Relaxed structures from a DFT study of Tc on Hf's site in HfO2 (P21/c)

They can include metastable forms and reference structures, such as a clean host or a free molecule. Learned potentials proposed many of the starting structures, and made any amorphous part.

A periodic cell (Hf47O96Tc, charge -2, net moment 1 μB), relaxed in HSE06:
144
Lattice="-4.2489 10.3633 -5.2169 4.2489 10.3633 5.2169 11.0918 -5.1816 -5.2374" pbc="T T T"
Hf 7.735 5.405 -8.929
O 6.166 6.518 -7.94
O 6.65 3.847 -7.726
O 6.657 9.026 -7.736
O 8.48 0.862 -7.031
O 3.367 6.047 -7.025
O 8.473 6.042 -7.03
O 8.482 11.233 -7.044
Hf 5.094 10.151 -6.766
Hf 5.082 4.953 -6.739
Hf 7.296 2.375 -6.313
Hf 2.193 7.56 -6.314
Hf 7.3 7.553 -6.317
O 9.028 -1.732 -6.036
O 3.906 3.459 -6.03
O 9.022 3.455 -6.045
O -1.213 8.637 -6.016
O 3.919 8.647 -6.037
O 9.02 8.637 -6.046
O 10.855 1.263 -5.355
O 10.84 6.44 -5.354
O 5.753 11.62 -5.363
O 10.854 11.616 -5.351
O 10.851 -3.928 -5.315
O 5.744 1.248 -5.345
O 0.623 6.448 -5.339
O 5.731 6.436 -5.336
O 0.633 11.626 -5.334
O 6.219 3.921 -5.119
O 1.102 9.109 -5.118
O 6.226 9.107 -5.132
O 8.05 1.719 -4.43
O 2.933 6.917 -4.423
O 8.039 6.901 -4.428
O -2.198 12.112 -4.389
O 2.946 12.075 -4.43
O 8.06 12.083 -4.438
Hf 9.763 2.807 -4.153
Hf 9.764 7.982 -4.153
Hf 9.773 13.178 -4.156
Hf 9.772 -2.377 -4.148
Hf 4.587 2.773 -4.145
Hf -0.462 7.992 -4.139
Hf 4.652 8 -4.141
Hf -0.467 13.167 -4.141
Hf 4.664 13.164 -4.136
Hf 6.867 0.211 -3.706
Hf 12.002 0.231 -3.727
Hf 1.757 5.403 -3.702
Hf 6.856 5.39 -3.699
Hf 11.99 5.4 -3.704
Hf 1.757 10.583 -3.703
Hf 6.882 10.579 -3.721
Hf 12 10.564 -3.706
Hf 6.87 15.752 -3.698
O 8.601 -0.861 -3.435
O 3.488 4.343 -3.42
O 8.583 4.31 -3.433
O -1.639 9.498 -3.415
O 3.471 9.492 -3.419
O 8.604 9.492 -3.436
O 3.477 14.66 -3.416
O 8.592 14.673 -3.418
O 10.43 1.335 -2.751
O 5.327 11.675 -2.773
O 5.317 1.332 -2.725
O 0.19 6.52 -2.726
O 5.302 6.531 -2.728
O 10.407 6.516 -2.742
O 0.175 11.692 -2.731
O 10.429 11.697 -2.739
O 5.311 16.877 -2.729
O 5.839 -1.338 -2.501
O 10.885 3.844 -2.512
O 0.701 3.87 -2.505
O 5.783 3.85 -2.493
O 0.667 9.03 -2.503
O 5.799 9.036 -2.538
O 10.906 9.02 -2.512
O 0.668 14.199 -2.502
O 5.783 14.196 -2.499
O 7.63 0.88 -1.824
O 7.606 6.044 -1.818
O 12.699 6.022 -1.804
O 2.509 6.074 -1.814
O 2.481 11.24 -1.827
O 7.63 11.224 -1.836
O 2.514 16.421 -1.824
O 2.524 0.909 -1.708
Hf 4.2 -0.222 -1.561
Hf -0.89 4.958 -1.534
Hf 4.221 4.971 -1.527
Hf 9.321 4.969 -1.538
Hf -0.893 10.149 -1.525
Hf 9.334 10.14 -1.535
Hf 4.236 10.17 -1.515
Hf -0.889 15.329 -1.532
Hf 4.224 15.313 -1.523
Hf 1.31 2.377 -1.105
Hf 6.438 2.374 -1.096
Hf 11.57 2.387 -1.105
Hf 11.558 7.543 -1.097
Hf 1.337 7.565 -1.08
Hf 6.425 7.592 -1.086
Hf 1.333 12.74 -1.083
Hf 1.326 17.899 -1.089
Hf 6.434 12.681 -1.045
O 3.037 3.485 -0.8
O 8.162 3.46 -0.812
O 13.275 3.467 -0.812
O 8.183 8.618 -0.836
O 3.006 8.691 -0.797
O 3 13.873 -0.793
O 4.733 11.745 -0.261
O 4.872 6.434 -0.12
O 10.001 6.417 -0.13
O 5.336 9.091 0.034
O 0.237 3.937 0.109
O 5.36 3.923 0.109
O 10.472 3.916 0.106
O 0.229 9.114 0.116
O 10.482 9.103 0.096
O 0.228 14.292 0.114
O 5.356 14.312 0.108
O 0.251 19.474 0.124
O 2.086 6.909 0.796
O 7.186 6.892 0.785
O 12.294 6.906 0.804
O 2.05 12.09 0.805
O 7.165 12.1 0.804
O 2.075 17.255 0.814
Hf 3.833 8.045 1.071
Hf 8.898 7.997 1.078
Hf 3.831 13.121 1.078
Hf 6.01 5.4 1.511
Tc 6.002 10.525 1.738
O 2.612 4.314 1.805
O 2.59 9.486 1.815
O 7.79 9.466 1.801
O 2.619 14.662 1.814
O 4.44 6.483 2.482
O 4.289 11.753 2.575
O 4.89 8.937 2.748
Hf 3.4 10.161 3.662

A periodic cell (Hf47O96Tc, charge -1, net moment 2 μB), relaxed in HSE06:
144
Lattice="-4.2489 10.3633 -5.2169 4.2489 10.3633 5.2169 11.0918 -5.1816 -5.2374" pbc="T T T"
Hf 7.714 5.415 -8.928
O 6.132 6.522 -7.966
O 6.646 3.856 -7.735
O 6.642 9.033 -7.731
O 8.421 6.088 -7.065
O 8.487 0.872 -7.049
O 3.361 6.048 -7.032
O 8.484 11.239 -7.044
Hf 5.084 4.969 -6.753
Hf 5.084 10.157 -6.76
Hf 7.364 2.413 -6.318
Hf 2.188 7.558 -6.314
Hf 7.298 7.561 -6.319
O 9.02 -1.722 -6.041
O 3.905 3.465 -6.03
O 9.05 3.516 -6.032
O -1.201 8.643 -6.017
O 3.909 8.646 -6.041
O 9.018 8.647 -6.029
O 10.846 -3.925 -5.35
O 10.852 1.237 -5.352
O 10.855 11.613 -5.351
O 5.751 1.271 -5.349
O 0.623 6.434 -5.331
O 5.726 6.443 -5.344
O 10.847 6.39 -5.33
O 0.623 11.616 -5.342
O 5.736 11.625 -5.345
O 6.215 3.934 -5.117
O 1.109 9.103 -5.125
O 6.21 9.119 -5.114
O 8.066 1.731 -4.447
O 2.932 6.906 -4.428
O 8.032 6.912 -4.424
O -2.178 12.074 -4.433
O 2.931 12.079 -4.425
O 8.049 12.079 -4.431
Hf 9.757 -2.368 -4.151
Hf 9.788 2.851 -4.171
Hf 9.772 7.96 -4.156
Hf 4.658 2.807 -4.148
Hf -0.446 7.984 -4.119
Hf 4.65 7.992 -4.145
Hf -0.468 13.176 -4.138
Hf 4.643 13.163 -4.136
Hf 9.766 13.168 -4.146
Hf 6.879 0.236 -3.723
Hf 11.986 0.225 -3.72
Hf 1.758 5.401 -3.692
Hf 6.875 5.4 -3.707
Hf 11.974 5.367 -3.729
Hf 1.74 10.564 -3.686
Hf 6.882 10.574 -3.704
Hf 11.985 10.575 -3.716
Hf 6.867 15.759 -3.7
O 8.589 -0.859 -3.434
O 3.475 4.313 -3.425
O 8.582 4.314 -3.404
O -1.645 9.488 -3.434
O 3.488 9.501 -3.428
O 8.597 9.488 -3.423
O 3.474 14.672 -3.412
O 8.583 14.668 -3.423
O 5.307 1.335 -2.737
O 10.429 1.346 -2.741
O 0.181 6.509 -2.721
O 5.304 6.52 -2.733
O 10.415 6.513 -2.726
O 0.172 11.717 -2.746
O 5.314 11.696 -2.73
O 10.428 11.701 -2.744
O 5.302 16.881 -2.726
O 5.79 -1.331 -2.514
O 0.671 3.846 -2.5
O 5.78 3.849 -2.505
O 10.885 3.863 -2.473
O 0.726 9.022 -2.532
O 5.791 9.029 -2.503
O 10.906 9.025 -2.514
O 0.671 14.205 -2.496
O 5.779 14.209 -2.496
O 2.506 0.873 -1.816
O 7.618 0.884 -1.83
O 12.732 6.049 -1.824
O 2.498 6.062 -1.819
O 7.611 6.058 -1.815
O 2.508 11.235 -1.823
O 7.624 11.237 -1.817
O 2.502 16.415 -1.807
Tc -0.957 10.219 -1.704
Hf 4.222 -0.219 -1.532
Hf -0.889 4.965 -1.523
Hf 4.208 4.977 -1.535
Hf 9.326 4.967 -1.524
Hf 4.218 10.143 -1.534
Hf 9.349 10.156 -1.541
Hf -0.894 15.319 -1.522
Hf 4.208 15.315 -1.519
Hf 1.325 2.373 -1.091
Hf 6.435 2.375 -1.09
Hf 11.549 2.375 -1.102
Hf 11.555 7.548 -1.108
Hf 1.296 7.596 -1.08
Hf 6.444 7.561 -1.091
Hf 1.289 12.686 -1.081
Hf 6.441 12.736 -1.092
Hf 1.332 17.92 -1.082
O 3.037 3.468 -0.813
O 8.147 3.468 -0.799
O 13.269 3.46 -0.817
O 3.059 8.637 -0.81
O 8.163 8.65 -0.81
O 3.026 13.813 -0.806
O 4.886 6.436 -0.121
O 9.984 6.441 -0.119
O 4.876 11.615 -0.121
O 0.241 3.916 0.114
O 5.348 3.926 0.108
O 10.459 3.924 0.117
O 5.362 9.105 0.109
O 10.472 9.115 0.095
O 0.238 14.274 0.114
O 5.347 14.283 0.109
O 0.237 19.468 0.115
O 0.364 8.986 0.242
O 2.11 6.857 0.788
O 7.189 6.901 0.799
O 12.288 6.903 0.788
O 2.075 12.057 0.795
O 7.187 12.081 0.793
O 2.072 17.264 0.805
Hf 3.786 7.98 1.078
Hf 8.906 7.992 1.074
Hf 3.773 13.163 1.074
Hf 6.007 5.394 1.521
Hf 6.007 10.577 1.518
O 2.601 4.296 1.816
O 2.633 9.488 1.814
O 7.726 9.491 1.799
O 2.608 14.666 1.804
O 4.446 6.512 2.494
O 4.443 11.696 2.492
O 4.935 9.026 2.724
Hf 3.353 10.143 3.69

A periodic cell (Hf47O96Tc, charge +2, net moment 1 μB), relaxed in HSE06:
144
Lattice="-4.2489 10.3633 -5.2169 4.2489 10.3633 5.2169 11.0918 -5.1816 -5.2374" pbc="T T T"
Hf 7.728 5.397 -8.933
O 6.176 6.515 -7.952
O 6.655 3.85 -7.727
O 6.662 9.031 -7.726
O 8.486 0.868 -7.054
O 3.373 6.067 -7.051
O 8.5 6.068 -7.056
O 8.504 11.226 -7.035
Hf 5.087 10.148 -6.753
Hf 5.083 4.967 -6.75
Hf 7.295 2.365 -6.32
Hf 2.204 7.556 -6.317
Hf 7.301 7.554 -6.314
O 9.027 -1.708 -6.03
O 3.882 3.481 -6.015
O 9.015 3.456 -6.044
O -1.208 8.634 -6.029
O 3.894 8.67 -6
O 9.01 8.656 -6.015
O 10.864 -3.929 -5.351
O 10.866 1.261 -5.352
O 5.724 1.259 -5.335
O 0.634 6.444 -5.347
O 5.736 6.446 -5.336
O 0.611 11.609 -5.321
O 5.741 11.621 -5.342
O 10.857 11.597 -5.336
O 6.207 3.92 -5.113
O 1.104 9.108 -5.123
O 6.216 9.102 -5.106
O 8.083 6.861 -4.452
O 8.053 1.7 -4.443
O 2.931 6.906 -4.421
O -2.165 12.078 -4.417
O 2.93 12.064 -4.406
O 8.054 12.076 -4.434
Hf 9.757 2.791 -4.152
Hf 9.768 -2.372 -4.146
Hf 4.642 2.807 -4.135
Hf -0.466 7.975 -4.147
Hf 4.642 7.992 -4.135
Hf 9.756 8.009 -4.143
Hf -0.466 13.159 -4.141
Hf 4.656 13.16 -4.149
Hf 9.769 13.166 -4.142
Hf 1.74 10.547 -3.75
Hf 6.872 0.214 -3.702
Hf 12.009 0.211 -3.701
Hf 1.752 5.403 -3.701
Hf 6.874 5.39 -3.71
Hf 11.981 5.36 -3.701
Hf 6.874 10.584 -3.714
Hf 11.99 10.567 -3.71
Hf 6.887 15.751 -3.72
O 8.582 -0.888 -3.407
O 3.453 4.307 -3.412
O 8.583 4.284 -3.416
O -1.617 9.506 -3.418
O 3.453 9.518 -3.361
O 8.581 9.483 -3.415
O 3.476 14.658 -3.403
O 8.589 14.661 -3.416
O 10.428 6.501 -2.784
O 5.298 1.329 -2.723
O 10.44 1.331 -2.74
O 0.193 6.52 -2.729
O 5.311 6.516 -2.732
O 0.261 11.73 -2.664
O 5.284 11.686 -2.724
O 10.418 11.694 -2.732
O 5.289 16.849 -2.732
O 5.779 -1.352 -2.514
O 0.674 3.846 -2.507
O 5.77 3.846 -2.49
O 10.917 3.851 -2.521
O 0.683 9.045 -2.505
O 5.779 9.028 -2.493
O 10.893 9.031 -2.513
O 5.786 14.203 -2.51
O 0.761 14.087 -2.369
O 12.763 6.097 -1.883
O 2.489 0.865 -1.815
O 7.618 0.882 -1.819
O 2.504 6.075 -1.823
O 7.627 6.053 -1.83
O 7.603 11.236 -1.82
O 2.416 11.342 -1.756
O 2.511 16.412 -1.809
Hf 4.229 15.368 -1.571
Hf 4.209 -0.223 -1.545
Hf -0.891 4.972 -1.518
Hf 4.214 4.972 -1.528
Hf 9.333 4.957 -1.542
Hf -0.918 10.125 -1.544
Hf 4.282 10.12 -1.505
Hf 9.331 10.152 -1.528
Hf -0.88 15.306 -1.489
Hf 1.329 2.38 -1.084
Hf 6.439 2.373 -1.088
Hf 11.566 2.368 -1.102
Hf 6.455 7.54 -1.102
Hf 1.328 7.562 -1.09
Hf 11.563 7.563 -1.109
Tc 1.36 12.668 -1.099
Hf 6.441 12.738 -1.104
Hf 1.321 17.916 -1.08
O 2.832 13.778 -0.856
O 3.045 3.466 -0.796
O 8.144 3.469 -0.799
O 13.27 3.475 -0.819
O 8.155 8.645 -0.807
O 3.018 8.704 -0.784
O -0.126 11.695 -0.214
O 9.997 6.441 -0.142
O 4.874 6.451 -0.123
O 4.835 11.627 -0.128
O 0.255 3.926 0.12
O 10.468 3.92 0.09
O 0.211 9.14 0.106
O 5.359 9.109 0.098
O 10.471 9.108 0.096
O 0.266 14.24 0.108
O 5.225 14.283 0.07
O 0.246 19.459 0.115
O 5.344 3.927 0.15
O 2.017 12.115 0.677
O 2.079 6.905 0.797
O 7.194 6.881 0.786
O 12.313 6.882 0.762
O 7.152 12.096 0.793
O 2.075 17.256 0.799
Hf 3.793 7.977 1.085
Hf 8.912 7.988 1.064
Hf 3.794 13.16 1.104
Hf 6.034 5.407 1.514
Hf 6.011 10.577 1.52
O 2.684 4.317 1.827
O 2.617 9.508 1.796
O 7.719 9.486 1.792
O 2.61 14.647 1.793
O 4.46 6.476 2.497
O 4.427 11.707 2.48
O 4.909 9.016 2.714
Hf 3.359 10.146 3.697

A periodic cell (Hf47O96Tc, charge +1, net moment 2 μB), relaxed in HSE06:
144
Lattice="-4.2489 10.3633 -5.2169 4.2489 10.3633 5.2169 11.0918 -5.1816 -5.2374" pbc="T T T"
Hf 7.75 5.388 -8.932
O 6.174 6.512 -7.953
O 6.653 3.845 -7.746
O 6.654 9.03 -7.728
O 8.51 0.911 -7.097
O 8.487 6.048 -7.058
O 3.369 6.056 -7.039
O 8.488 11.239 -7.044
Hf 5.085 4.965 -6.754
Hf 5.084 10.149 -6.752
Hf 7.31 2.376 -6.326
Hf 7.299 7.548 -6.322
Hf 2.195 7.553 -6.32
O -1.333 8.593 -6.071
O 9.022 -1.708 -6.035
O 3.904 3.466 -6.026
O 9.022 3.471 -6.032
O 9.018 8.637 -6.041
O 3.891 8.659 -6.019
O 5.743 1.257 -5.352
O 10.864 1.251 -5.353
O 10.856 6.435 -5.352
O 10.907 11.657 -5.393
O 10.86 -3.96 -5.34
O 0.613 6.445 -5.341
O 5.729 6.437 -5.338
O 0.626 11.618 -5.343
O 5.739 11.624 -5.338
O 6.222 3.922 -5.124
O 1.017 9.1 -5.133
O 6.213 9.102 -5.118
O 8.062 1.698 -4.454
O 2.921 6.906 -4.425
O 8.05 6.884 -4.441
O -2.174 12.081 -4.414
O 2.93 12.084 -4.419
O 8.07 12.061 -4.442
Hf 9.763 13.172 -4.153
Hf 9.766 -2.378 -4.144
Hf 4.653 2.804 -4.146
Hf 9.766 2.806 -4.149
Hf -0.462 7.971 -4.141
Hf 4.647 7.988 -4.138
Hf 9.757 7.975 -4.149
Hf -0.457 13.171 -4.14
Hf 4.643 13.176 -4.134
Hf 6.876 0.21 -3.711
Hf 11.987 0.217 -3.714
Hf 1.764 5.394 -3.698
Hf 6.869 5.392 -3.703
Hf 11.996 5.396 -3.708
Hf 1.75 10.579 -3.702
Hf 6.871 10.575 -3.708
Hf 11.98 10.552 -3.716
Hf 6.872 15.759 -3.709
O 8.586 -0.884 -3.416
O 3.475 4.307 -3.415
O 8.582 4.294 -3.414
O -1.639 9.463 -3.424
O 3.46 9.487 -3.417
O 8.586 9.478 -3.423
O 3.457 14.693 -3.388
O 8.588 14.665 -3.423
O 10.423 11.686 -2.763
O 5.291 1.314 -2.729
O 10.423 1.333 -2.738
O 0.182 6.52 -2.739
O 5.299 6.512 -2.717
O 10.429 6.512 -2.739
O 0.192 11.7 -2.729
O 5.306 11.7 -2.733
O 5.303 16.876 -2.731
O 5.784 -1.338 -2.505
O 0.665 3.84 -2.498
O 5.781 3.837 -2.508
O 10.905 3.848 -2.51
O 0.673 9.025 -2.505
O 5.778 9.029 -2.503
O 10.909 9.031 -2.517
O 0.673 14.225 -2.494
O 5.77 14.218 -2.497
O 2.503 0.866 -1.809
O 7.621 0.884 -1.83
O 2.494 6.048 -1.808
O 12.747 6.05 -1.826
O 7.618 6.059 -1.824
O 2.499 11.241 -1.82
O 7.618 11.239 -1.825
O 2.472 16.491 -1.791
Hf 4.208 -0.209 -1.553
Hf -0.89 4.965 -1.526
Hf 4.217 4.963 -1.526
Hf 9.332 4.963 -1.536
Hf -0.889 10.145 -1.524
Hf 9.33 10.144 -1.54
Hf 4.216 10.152 -1.533
Hf -0.904 15.317 -1.521
Hf 4.219 15.339 -1.513
Hf 1.325 2.371 -1.081
Hf 6.441 2.375 -1.093
Hf 11.552 2.374 -1.099
Hf 11.563 7.549 -1.103
Hf 1.333 7.561 -1.084
Hf 6.441 7.555 -1.09
Hf 1.327 12.739 -1.089
Hf 6.44 12.739 -1.1
Tc 1.318 17.903 -1.063
O 3.043 3.456 -0.808
O 8.148 3.476 -0.793
O 13.269 3.472 -0.807
O 3.046 8.649 -0.798
O 8.151 8.646 -0.813
O 3.03 13.847 -0.797
O 4.86 6.437 -0.083
O 9.991 6.436 -0.128
O 4.871 11.627 -0.123
O 0.244 3.913 0.117
O 5.355 3.933 0.11
O 10.466 3.92 0.107
O 0.247 9.104 0.116
O 5.352 9.112 0.117
O 10.468 9.103 0.095
O 0.22 14.297 0.113
O 5.349 14.295 0.104
O 0.295 19.406 0.075
O 2.044 17.253 0.675
O 2.083 6.904 0.81
O 7.19 6.892 0.787
O 12.302 6.894 0.782
O 2.071 12.085 0.797
O 7.183 12.078 0.791
Hf 3.794 7.993 1.084
Hf 8.906 7.982 1.07
Hf 3.79 13.162 1.081
Hf 6.009 5.408 1.525
Hf 6.021 10.579 1.513
O 2.635 4.334 1.802
O 2.649 9.502 1.81
O 7.732 9.492 1.796
O 2.613 14.679 1.799
O 4.451 11.676 2.493
O 4.494 6.578 2.598
O 4.972 8.963 2.76
Hf 3.372 10.127 3.697

A periodic cell (Hf47O96Tc, charge +1, net moment 2 μB), relaxed in HSE06:
144
Lattice="-4.2489 10.3633 -5.2169 4.2489 10.3633 5.2169 11.0918 -5.1816 -5.2374" pbc="T T T"
Hf 7.72 5.416 -8.937
O 6.12 6.58 -7.999
O 6.598 8.965 -7.837
O 6.641 3.867 -7.733
O 8.48 0.863 -7.038
O 8.443 6.041 -7.049
O 3.361 6.051 -7.035
O 8.457 11.209 -7.041
Hf 5.072 4.964 -6.753
Hf 5.083 10.135 -6.765
Hf 7.302 2.381 -6.321
Hf 7.298 7.55 -6.324
Hf 2.187 7.561 -6.309
O 3.91 3.465 -6.03
O 9.021 3.458 -6.036
O -1.21 8.649 -6.021
O 9.01 8.639 -6.049
O 3.903 8.65 -6.026
O 9.049 -1.71 -5.915
O 10.872 1.246 -5.352
O 5.741 6.431 -5.356
O 10.845 6.439 -5.355
O 10.848 11.63 -5.356
O 10.798 -3.863 -5.314
O 5.744 1.248 -5.344
O 0.625 6.44 -5.334
O 0.627 11.623 -5.346
O 5.737 11.61 -5.349
O 6.232 9.106 -5.157
O 6.222 3.916 -5.116
O 1.102 9.107 -5.112
O 8.062 1.696 -4.442
O 2.941 6.897 -4.427
O 8.046 6.894 -4.442
O -2.177 12.071 -4.432
O 2.945 12.067 -4.446
O 8.049 12.087 -4.431
Tc 9.774 -2.36 -4.177
Hf 9.765 2.804 -4.15
Hf 9.76 7.982 -4.155
Hf 9.768 13.172 -4.158
Hf 4.653 2.804 -4.14
Hf -0.47 7.994 -4.137
Hf 4.652 7.988 -4.15
Hf -0.46 13.169 -4.141
Hf 4.651 13.168 -4.146
Hf 6.874 0.204 -3.726
Hf 11.996 0.226 -3.718
Hf 1.762 5.399 -3.699
Hf 6.876 5.391 -3.706
Hf 11.982 5.398 -3.716
Hf 1.76 10.58 -3.704
Hf 6.876 10.58 -3.713
Hf 11.982 10.578 -3.714
Hf 6.884 15.752 -3.687
O 8.621 -0.948 -3.448
O 3.474 4.305 -3.415
O 8.594 4.302 -3.419
O -1.655 9.493 -3.413
O 3.474 9.484 -3.415
O 8.598 9.495 -3.431
O 3.472 14.659 -3.41
O 8.589 14.677 -3.43
O 5.322 1.325 -2.742
O 10.419 1.318 -2.746
O 0.184 6.512 -2.722
O 5.315 6.514 -2.736
O 10.42 6.518 -2.734
O 0.187 11.695 -2.729
O 5.311 11.706 -2.732
O 10.427 11.703 -2.741
O 5.308 16.881 -2.735
O 5.789 -1.333 -2.509
O 5.786 3.843 -2.506
O 10.901 3.843 -2.511
O 0.669 3.857 -2.477
O 0.663 9.031 -2.5
O 5.793 9.031 -2.522
O 10.91 9.023 -2.5
O 0.669 14.21 -2.502
O 5.802 14.229 -2.51
O 7.635 0.85 -1.851
O 2.504 0.878 -1.817
O 2.506 6.065 -1.816
O 7.633 6.056 -1.822
O 12.732 6.08 -1.815
O 2.511 11.249 -1.825
O 7.618 11.236 -1.824
O 2.506 16.427 -1.824
Hf 4.22 -0.216 -1.53
Hf -0.887 4.991 -1.524
Hf 4.221 4.968 -1.532
Hf 9.343 4.964 -1.537
Hf -0.903 10.147 -1.532
Hf 9.329 10.149 -1.541
Hf 4.223 10.151 -1.537
Hf -0.894 15.326 -1.526
Hf 4.217 15.333 -1.529
Hf 1.329 2.371 -1.086
Hf 6.45 2.367 -1.105
Hf 11.549 2.372 -1.099
Hf 1.336 7.568 -1.091
Hf 6.446 7.555 -1.101
Hf 11.554 7.572 -1.098
Hf 1.326 12.737 -1.09
Hf 6.44 12.739 -1.093
Hf 1.326 17.921 -1.095
O 3.022 3.482 -0.797
O 8.163 3.459 -0.82
O 13.266 3.462 -0.825
O 8.171 8.637 -0.815
O 3.042 8.659 -0.798
O 3.031 13.845 -0.785
O 4.879 6.441 -0.122
O 10.075 6.443 -0.107
O 4.871 11.621 -0.116
O 5.354 3.919 0.099
O 10.466 3.925 0.104
O 0.236 9.108 0.113
O 5.363 9.106 0.099
O 10.479 9.098 0.101
O 0.228 14.292 0.113
O 5.349 14.286 0.113
O 0.233 19.503 0.101
O 0.186 3.887 0.153
O 2.075 6.906 0.802
O 7.201 6.884 0.78
O 12.426 6.951 0.832
O 2.071 12.072 0.793
O 7.188 12.077 0.787
O 2.071 17.251 0.795
Hf 3.793 7.995 1.082
Hf 8.897 7.991 1.081
Hf 3.783 13.167 1.087
Hf 6.009 5.394 1.513
Hf 6.007 10.578 1.515
O 2.604 4.304 1.804
O 2.606 9.495 1.819
O 7.724 9.487 1.8
O 2.583 14.632 1.858
O 4.439 6.513 2.489
O 4.44 11.698 2.507
O 4.918 9.031 2.714
Hf 3.343 10.155 3.692

A periodic cell (Hf47O96Tc, charge -1, net moment 2 μB), relaxed in HSE06:
144
Lattice="-4.2489 10.3633 -5.2169 4.2489 10.3633 5.2169 11.0918 -5.1816 -5.2374" pbc="T T T"
Hf 7.702 5.449 -8.924
O 6.167 6.564 -7.935
O 6.649 3.862 -7.729
O 6.775 9.149 -7.602
O 8.521 11.277 -7.054
O 8.483 0.873 -7.039
O 3.35 6.042 -7.028
O 8.487 6.078 -7.049
Hf 5.091 4.994 -6.762
Hf 5.107 10.103 -6.777
Hf 7.304 2.379 -6.321
Hf 2.193 7.556 -6.312
Hf 7.294 7.587 -6.335
O 9.015 -1.715 -6.059
O 3.917 3.464 -6.031
O 9.018 3.47 -6.039
O -1.203 8.644 -6.024
O 3.901 8.641 -6.01
O 9.045 8.648 -6.03
O 10.832 -3.945 -5.371
O 10.854 6.439 -5.352
O 5.747 1.253 -5.35
O 10.841 1.262 -5.347
O 0.621 6.438 -5.334
O 5.734 6.442 -5.332
O 0.631 11.617 -5.343
O 5.748 11.608 -5.347
O 10.858 11.624 -5.349
O 6.224 3.929 -5.12
O 1.102 9.108 -5.108
O 6.205 9.09 -5.079
O 8.055 1.718 -4.438
O 2.929 6.899 -4.42
O 8.052 6.904 -4.431
O -2.171 12.082 -4.429
O 2.94 12.07 -4.434
O 8.053 12.078 -4.432
Tc 9.703 -2.447 -4.329
Hf 9.764 7.992 -4.154
Hf 4.666 2.798 -4.147
Hf 9.77 2.807 -4.149
Hf -0.47 8.002 -4.13
Hf 4.646 7.986 -4.131
Hf -0.461 13.173 -4.143
Hf 4.655 13.16 -4.148
Hf 9.766 13.179 -4.148
Hf 6.931 0.177 -3.706
Hf 11.956 0.174 -3.706
Hf 1.759 5.396 -3.7
Hf 6.874 5.406 -3.714
Hf 11.983 5.399 -3.717
Hf 1.758 10.578 -3.699
Hf 6.87 10.579 -3.709
Hf 11.992 10.58 -3.708
Hf 6.867 15.756 -3.707
O 8.618 -0.925 -3.421
O 3.482 4.308 -3.424
O 8.588 4.311 -3.429
O -1.653 9.502 -3.413
O 3.469 9.488 -3.405
O 8.589 9.493 -3.423
O 3.478 14.667 -3.422
O 8.587 14.671 -3.419
O 5.319 1.321 -2.738
O 10.421 1.354 -2.741
O 0.193 6.519 -2.72
O 5.305 6.513 -2.727
O 10.414 6.515 -2.739
O 0.196 11.702 -2.73
O 5.305 11.691 -2.733
O 10.423 11.704 -2.74
O 5.293 16.874 -2.731
O 5.781 -1.343 -2.506
O 5.79 3.839 -2.51
O 0.676 3.85 -2.511
O 10.901 3.856 -2.513
O 0.666 9.032 -2.499
O 5.781 9.029 -2.489
O 10.897 9.031 -2.512
O 0.682 14.212 -2.5
O 5.779 14.198 -2.503
O 2.502 0.872 -1.815
O 7.634 0.862 -1.836
O 2.505 6.049 -1.814
O 7.609 6.05 -1.819
O 12.73 6.061 -1.841
O 2.504 11.24 -1.813
O 7.617 11.236 -1.82
O 2.503 16.415 -1.81
Hf 4.218 -0.21 -1.539
Hf -0.878 4.969 -1.508
Hf 4.222 4.957 -1.535
Hf 9.326 4.958 -1.54
Hf 4.219 10.148 -1.523
Hf 9.335 10.149 -1.535
Hf -0.907 10.153 -1.534
Hf -0.894 15.337 -1.528
Hf 4.222 15.33 -1.531
Hf 1.309 2.388 -1.074
Hf 6.447 2.356 -1.111
Hf 11.555 2.366 -1.109
Hf 11.531 7.54 -1.099
Hf 1.326 7.551 -1.08
Hf 6.437 7.556 -1.089
Hf 1.325 12.742 -1.088
Hf 6.45 12.742 -1.093
Hf 1.327 17.924 -1.085
O 3.056 3.451 -0.818
O 8.157 3.452 -0.82
O 13.261 3.476 -0.811
O 3.04 8.643 -0.807
O 8.152 8.648 -0.811
O 3.045 13.827 -0.805
O 4.871 6.433 -0.12
O 9.949 6.432 -0.138
O 4.878 11.622 -0.119
O 0.294 3.931 0.08
O 5.362 3.921 0.102
O 10.461 3.92 0.098
O 0.239 9.108 0.111
O 5.346 9.105 0.114
O 10.463 9.097 0.094
O 0.255 14.291 0.118
O 5.357 14.289 0.104
O 0.239 19.475 0.116
O 2.065 6.891 0.794
O 7.18 6.901 0.796
O 12.238 6.867 0.764
O 2.074 12.081 0.795
O 7.19 12.079 0.792
O 2.073 17.265 0.802
Hf 3.773 7.977 1.082
Hf 8.902 7.986 1.076
Hf 3.788 13.173 1.082
Hf 6.009 5.393 1.516
Hf 6.006 10.582 1.523
O 2.629 4.317 1.8
O 2.605 9.487 1.8
O 7.719 9.486 1.798
O 2.614 14.674 1.812
O 4.453 6.519 2.491
O 4.44 11.702 2.489
O 4.915 9.029 2.721
Hf 3.349 10.141 3.692
